Relaxed point defects in MoSeS (P-3m1)

Each is one defect in a periodic cell, named by the atoms that it adds and removes. Nearby atoms may have rearranged, and its site needn't be the most stable one. Unless it was free, the lattice is the bulk crystal's, which may come from another functional.

Sn in place of one Se atom (Mo18S18Se17Sn, atomic moments summing to 1.7 μB), relaxed in r2SCAN+rVV10:
54
Lattice="9.7245 0 0 4.8622 8.4216 0 0 0 12.8705" pbc="T T T"
S 9.745 1.894 1.448
S 3.264 1.906 1.487
S 6.495 1.899 1.476
S 4.885 4.703 1.502
S 8.128 4.711 1.464
S 11.377 4.7 1.486
S 6.519 7.505 1.462
S 9.748 7.511 1.503
S 12.98 7.498 1.471
Mo 0.026 0.024 2.941
Mo 8.141 2.829 2.949
Mo 3.255 0.034 3.005
Mo 6.516 0.031 3.007
Mo 4.882 2.828 3.015
Mo 11.326 2.809 2.973
Mo 3.26 5.636 3.014
Mo 6.511 5.639 3.005
Mo 9.751 5.624 3.005
Se 3.234 1.892 4.707
Se 6.548 1.899 4.699
Se 4.894 4.708 4.701
Se 8.149 4.678 4.691
Se 11.349 4.681 4.705
Se 6.494 7.539 4.688
Se 9.752 7.513 4.688
Se 13.012 7.544 4.695
Sn 9.744 1.887 5.242
Se 1.614 0.902 8.171
Se 4.84 0.905 8.166
Se 8.058 0.899 8.176
Se 3.221 3.72 8.154
Se 6.457 3.718 8.154
Se 9.701 3.736 8.172
Se 4.839 6.523 8.154
Se 8.086 6.528 8.164
Se 11.317 6.528 8.167
Mo 4.843 2.784 9.849
Mo 8.082 2.783 9.846
Mo 11.326 2.784 9.846
Mo 6.464 5.593 9.848
Mo 12.946 5.593 9.849
Mo 14.565 8.399 9.845
Mo 9.703 5.596 9.866
Mo 8.087 8.395 9.866
Mo 11.318 8.394 9.87
S 1.593 0.911 11.368
S 4.836 0.917 11.381
S 8.084 0.911 11.371
S 3.218 3.716 11.364
S 6.461 3.717 11.365
S 9.701 3.71 11.369
S 4.84 6.526 11.365
S 8.077 6.521 11.377
S 11.327 6.517 11.381

Sn in place of one Se atom (Mo18S18Se17Sn, charge +2), relaxed in r2SCAN+rVV10:
54
Lattice="9.7245 0 0 4.8622 8.4216 0 0 0 12.8705" pbc="T T T"
S 9.719 1.849 1.371
S 6.502 1.898 1.445
S 4.857 4.666 1.448
S 8.08 4.683 1.401
S 11.358 4.684 1.409
S 6.497 7.47 1.416
S 9.719 7.501 1.431
S 12.944 7.462 1.418
S 3.206 1.898 1.453
Mo 6.488 0.004 2.925
Mo 4.851 2.804 2.946
Mo 8.217 2.852 2.884
Mo 11.203 2.851 2.89
Mo 6.478 5.603 2.938
Mo 9.714 5.608 2.917
Mo 12.955 5.602 2.938
Mo 4.85 8.381 2.858
Mo 8.084 8.417 2.926
Se 3.151 1.882 4.615
Se 6.566 1.886 4.614
Se 4.86 4.674 4.643
Se 8.146 4.683 4.639
Se 11.29 4.682 4.645
Se 6.462 7.508 4.618
Se 9.724 7.503 4.616
Se 12.977 7.504 4.626
Sn 9.731 1.791 5.238
Se 1.641 0.924 8.236
Se 4.866 0.927 8.227
Se 8.085 0.92 8.242
Se 3.247 3.74 8.217
Se 6.486 3.74 8.217
Se 9.728 3.752 8.232
Se 4.866 6.546 8.218
Se 8.113 6.547 8.228
Se 11.343 6.547 8.23
Mo 0.007 0.001 9.919
Mo 1.63 2.807 9.918
Mo 4.872 2.808 9.917
Mo 8.111 2.806 9.919
Mo 3.252 5.615 9.92
Mo 6.492 5.616 9.919
Mo 9.731 5.616 9.935
Mo 8.117 8.419 9.937
Mo 11.345 8.419 9.94
S 1.623 0.933 11.423
S 4.863 0.941 11.434
S 8.108 0.932 11.425
S 3.247 3.737 11.414
S 6.486 3.739 11.416
S 9.727 3.731 11.421
S 4.866 6.548 11.418
S 8.104 6.543 11.427
S 11.352 6.539 11.429

Sn in place of one Se atom (Mo18S18Se17Sn, charge +1, atomic moments summing to 2.6 μB), relaxed in r2SCAN+rVV10:
54
Lattice="9.7245 0 0 4.8622 8.4216 0 0 0 12.8705" pbc="T T T"
S 3.264 1.898 1.438
S 6.489 1.894 1.435
S 9.741 1.891 1.411
S 8.113 4.703 1.428
S 11.372 4.699 1.437
S 6.503 7.496 1.426
S 12.979 7.496 1.432
S 4.878 4.698 1.465
S 9.74 7.503 1.455
Mo 0.018 0.029 2.897
Mo 3.243 0.022 2.949
Mo 8.133 2.819 2.901
Mo 11.332 2.808 2.909
Mo 9.738 5.616 2.95
Mo 6.508 0.022 2.952
Mo 4.873 2.821 2.964
Mo 3.253 5.63 2.963
Mo 6.499 5.632 2.957
Se 8.142 4.673 4.646
Se 6.489 7.537 4.646
Se 9.742 7.505 4.637
Se 3.224 1.883 4.654
Se 6.538 1.89 4.652
Se 4.883 4.701 4.657
Se 11.339 4.672 4.653
Se 13.003 7.54 4.65
Sn 9.743 1.889 5.22
Se 1.62 0.909 8.218
Se 4.847 0.911 8.211
Se 8.069 0.906 8.221
Se 3.228 3.724 8.201
Se 6.465 3.724 8.2
Se 9.709 3.74 8.219
Se 4.846 6.529 8.2
Se 8.093 6.533 8.21
Se 11.325 6.532 8.212
Mo 4.851 2.791 9.9
Mo 8.091 2.79 9.899
Mo 11.333 2.791 9.899
Mo 6.471 5.599 9.898
Mo 9.711 5.602 9.916
Mo 12.955 5.599 9.9
Mo 8.095 8.402 9.916
Mo 11.327 8.401 9.918
Mo 14.574 8.405 9.898
S 1.601 0.916 11.412
S 4.845 0.922 11.419
S 8.091 0.916 11.413
S 3.225 3.722 11.407
S 6.467 3.723 11.406
S 9.708 3.717 11.413
S 4.847 6.53 11.406
S 8.083 6.527 11.417
S 11.334 6.524 11.42

Sn in place of one Se atom (Mo38S38Se37Sn, charge -2), loosely relaxed in r2SCAN+rVV10:
114
Lattice="-11.3452 -8.4216 0 -12.9659 5.6144 0 -6.483 0 -12.8705" pbc="T T T"
S -21.067 -6.558 -11.336
S -14.567 -6.555 -11.336
S -17.817 -6.536 -11.3
S -25.906 -3.738 -11.336
S -22.668 -3.739 -11.333
S -19.428 -3.715 -11.335
S -16.209 -3.717 -11.335
S -12.969 -3.739 -11.332
S -24.296 -0.932 -11.333
S -21.057 -0.915 -11.332
S -17.82 -0.909 -11.334
S -14.587 -0.922 -11.337
S -11.35 -0.933 -11.336
S -8.115 -0.925 -11.335
S -22.693 1.881 -11.334
S -19.441 1.897 -11.331
S -16.192 1.89 -11.336
S -12.954 1.873 -11.337
S -17.798 4.695 -11.338
Mo -22.682 -5.613 -9.819
Mo -19.457 -5.593 -9.834
Mo -16.179 -5.593 -9.833
Mo -12.95 -5.612 -9.818
Mo -27.522 -2.807 -9.81
Mo -24.288 -2.804 -9.813
Mo -21.053 -2.787 -9.818
Mo -17.819 -2.773 -9.809
Mo -14.584 -2.79 -9.818
Mo -11.348 -2.803 -9.814
Mo -22.681 0.012 -9.811
Mo -19.439 0.027 -9.812
Mo -16.199 0.024 -9.813
Mo -12.966 0.005 -9.813
Mo -9.735 -0.002 -9.809
Mo -6.475 -0.007 -9.837
Mo -21.074 2.819 -9.819
Mo -17.812 2.826 -9.819
Mo -14.566 2.814 -9.813
Se -14.597 -6.546 -8.121
Se -25.911 -3.738 -8.122
Se -22.666 -3.742 -8.127
Se -19.427 -3.746 -8.12
Se -16.214 -3.749 -8.12
Se -12.972 -3.742 -8.127
Se -9.722 -3.728 -8.122
Se -24.303 -0.933 -8.122
Se -21.056 -0.924 -8.122
Se -17.821 -0.913 -8.122
Se -14.589 -0.929 -8.12
Se -11.348 -0.934 -8.121
Se -8.088 -0.905 -8.122
Se -19.442 1.901 -8.128
Se -16.198 1.894 -8.122
Se -12.95 1.874 -8.12
Se -9.694 1.877 -8.12
Se -17.825 4.711 -8.121
Sn -17.821 -6.541 -7.736
Se -12.973 -7.495 -4.752
Se -21.081 -4.681 -4.765
Se -17.835 -4.671 -4.768
Se -14.588 -4.682 -4.763
Se -11.351 -4.685 -4.753
Se -22.697 -1.877 -4.753
Se -19.454 -1.876 -4.753
Se -16.216 -1.875 -4.752
Se -12.972 -1.877 -4.752
Se -9.733 -1.876 -4.753
Se -6.489 -1.883 -4.765
Se -21.077 0.929 -4.754
Se -17.835 0.929 -4.752
Se -14.594 0.93 -4.752
Se -11.352 0.927 -4.753
Se -8.123 0.922 -4.767
Se -4.857 0.922 -4.766
Se -16.211 3.739 -4.753
Se -12.973 3.738 -4.753
Mo -16.221 -5.625 -3.082
Mo -12.974 -5.624 -3.061
Mo -9.733 -5.621 -3.058
Mo -24.318 -2.813 -3.058
Mo -21.076 -2.814 -3.062
Mo -14.596 -2.814 -3.062
Mo -11.353 -2.816 -3.058
Mo -8.113 -2.813 -3.063
Mo -19.458 -0.007 -3.058
Mo -16.216 -0.006 -3.056
Mo -12.975 -0.007 -3.058
Mo -6.491 -0.002 -3.081
Mo -17.836 2.802 -3.063
Mo -14.594 2.8 -3.057
Mo -11.352 2.799 -3.063
Mo -8.107 2.797 -3.082
Mo -17.836 -2.809 -3.046
Mo -9.738 -0.01 -3.047
Mo -3.245 -0.01 -3.045
S -12.97 -7.49 -1.533
S -17.836 -4.692 -1.547
S -14.603 -4.691 -1.548
S -11.355 -4.688 -1.536
S -8.112 -4.683 -1.538
S -22.696 -1.879 -1.537
S -19.46 -1.877 -1.534
S -16.211 -1.878 -1.534
S -12.975 -1.88 -1.539
S -9.731 -1.882 -1.536
S -6.491 -1.869 -1.549
S -17.838 0.931 -1.538
S -14.594 0.929 -1.535
S -11.356 0.932 -1.535
S -8.105 0.932 -1.547
S -4.876 0.932 -1.547
S -16.216 3.731 -1.534
S -12.971 3.737 -1.539
S -9.723 3.731 -1.549

Sn in place of one Se atom (Mo38S38Se37Sn, charge -1, atomic moments summing to 0.9 μB), relaxed in r2SCAN+rVV10:
114
Lattice="-11.3452 -8.4216 0 -12.9659 5.6144 0 -6.483 0 -12.8705" pbc="T T T"
S -21.075 -6.545 -11.358
S -17.799 -6.522 -11.353
S -8.108 -0.925 -11.357
S -14.547 -6.535 -11.345
S -25.909 -3.722 -11.328
S -22.665 -3.729 -11.328
S -19.417 -3.733 -11.339
S -16.187 -3.708 -11.343
S -12.951 -3.724 -11.331
S -24.282 -0.921 -11.328
S -21.045 -0.923 -11.324
S -17.811 -0.912 -11.322
S -14.58 -0.909 -11.329
S -11.347 -0.925 -11.337
S -22.676 1.883 -11.328
S -19.434 1.897 -11.323
S -16.199 1.903 -11.324
S -12.958 1.89 -11.329
S -17.813 4.717 -11.342
Mo -19.443 -5.649 -9.861
Mo -6.513 0.046 -9.864
Mo -22.674 -5.605 -9.814
Mo -16.164 -5.589 -9.85
Mo -12.937 -5.596 -9.817
Mo -27.525 -2.77 -9.815
Mo -24.285 -2.792 -9.807
Mo -21.038 -2.803 -9.812
Mo -17.795 -2.79 -9.812
Mo -14.568 -2.782 -9.817
Mo -11.329 -2.792 -9.811
Mo -22.664 0.015 -9.803
Mo -19.431 0.023 -9.803
Mo -16.194 0.032 -9.804
Mo -12.957 0.02 -9.809
Mo -9.724 0.014 -9.823
Mo -21.06 2.833 -9.812
Mo -17.82 2.85 -9.81
Mo -14.571 2.83 -9.806
Se -14.581 -6.524 -8.12
Se -19.407 -3.777 -8.134
Se -25.917 -3.718 -8.119
Se -22.663 -3.733 -8.121
Se -16.191 -3.747 -8.12
Se -12.953 -3.726 -8.123
Se -9.708 -3.723 -8.116
Se -24.292 -0.921 -8.116
Se -21.044 -0.931 -8.114
Se -17.812 -0.92 -8.117
Se -14.579 -0.917 -8.115
Se -11.336 -0.92 -8.122
Se -8.091 -0.881 -8.126
Se -19.436 1.903 -8.119
Se -16.202 1.909 -8.116
Se -12.95 1.89 -8.116
Se -9.687 1.871 -8.124
Se -17.843 4.754 -8.136
Sn -17.788 -6.508 -7.659
Se -21.078 -4.681 -4.752
Se -14.589 -4.68 -4.751
Se -6.488 -1.877 -4.752
Se -12.971 -7.493 -4.743
Se -17.833 -4.664 -4.741
Se -11.351 -4.682 -4.748
Se -22.695 -1.875 -4.747
Se -19.451 -1.874 -4.745
Se -16.215 -1.872 -4.742
Se -12.972 -1.874 -4.745
Se -9.732 -1.872 -4.745
Se -21.075 0.933 -4.748
Se -17.833 0.933 -4.745
Se -14.593 0.933 -4.744
Se -11.351 0.929 -4.742
Se -8.124 0.924 -4.743
Se -4.851 0.923 -4.74
Se -16.21 3.741 -4.743
Se -12.971 3.739 -4.744
Mo -16.217 -5.621 -3.062
Mo -12.972 -5.62 -3.054
Mo -9.731 -5.619 -3.055
Mo -24.316 -2.811 -3.051
Mo -21.075 -2.811 -3.054
Mo -14.595 -2.811 -3.053
Mo -11.352 -2.813 -3.053
Mo -8.112 -2.811 -3.055
Mo -19.457 -0.003 -3.052
Mo -6.49 -0.002 -3.062
Mo -17.835 2.803 -3.053
Mo -11.352 2.802 -3.052
Mo -8.108 2.802 -3.063
Mo -17.834 -2.803 -3.036
Mo -16.215 -0.002 -3.048
Mo -12.975 -0.004 -3.049
Mo -9.738 -0.007 -3.036
Mo -3.241 -0.009 -3.034
Mo -14.593 2.802 -3.049
S -12.965 -7.487 -1.526
S -17.834 -4.686 -1.532
S -14.597 -4.686 -1.536
S -11.351 -4.684 -1.534
S -8.111 -4.681 -1.533
S -22.694 -1.875 -1.532
S -19.459 -1.872 -1.527
S -16.208 -1.872 -1.524
S -12.972 -1.877 -1.532
S -9.731 -1.881 -1.528
S -6.49 -1.871 -1.536
S -17.837 0.933 -1.53
S -14.593 0.931 -1.526
S -11.357 0.934 -1.525
S -8.107 0.934 -1.532
S -4.871 0.933 -1.532
S -16.214 3.732 -1.525
S -12.97 3.739 -1.531
S -9.726 3.737 -1.536
